Relaxed surfaces of Ti8Se16Cu2I (R3m)

Miller indices refer to the conventional cell with roughly a = 7.1 Å, c = 47.9 Å. A slab's termination, or an adsorbate's site, needn't be the most stable one. Unless it was free, the lattice is the bulk crystal's, which may come from another functional.

A (0001) slab (2 Cu, 1 I, 16 Se and 8 Ti atoms), relaxed in r2SCAN+rVV10 with the first 9 atoms held:
27
Lattice="7.1178 0 0 -3.5589 6.1642 0 0 0 27.193" pbc="T T F"
Cu 0 4.109 11.877
Se 3.559 0.054 13.4
Se 1.826 3.055 13.4
Se 5.291 3.055 13.4
Se 0 0 13.474
Ti 0 4.109 14.772
Ti 1.742 1.006 15.008
Ti 5.376 1.006 15.008
Ti 3.559 4.153 15.008
Se -1.773 3.086 7.337
Se 1.773 3.086 7.337
Se 0 6.157 7.337
Se 0 0 7.369
Ti 1.807 1.043 8.849
Ti 5.311 1.043 8.849
Ti 3.559 4.078 8.849
Ti 0 4.109 8.861
Se 0 2.03 10.395
Se 3.559 2.055 10.383
Se -1.801 5.149 10.395
Se 1.801 5.149 10.395
Se 3.559 2.055 16.479
Se 0 2.167 16.484
Se -1.682 5.081 16.484
Se 1.682 5.081 16.484
Cu 0 0 17.416
I 0 0 19.857
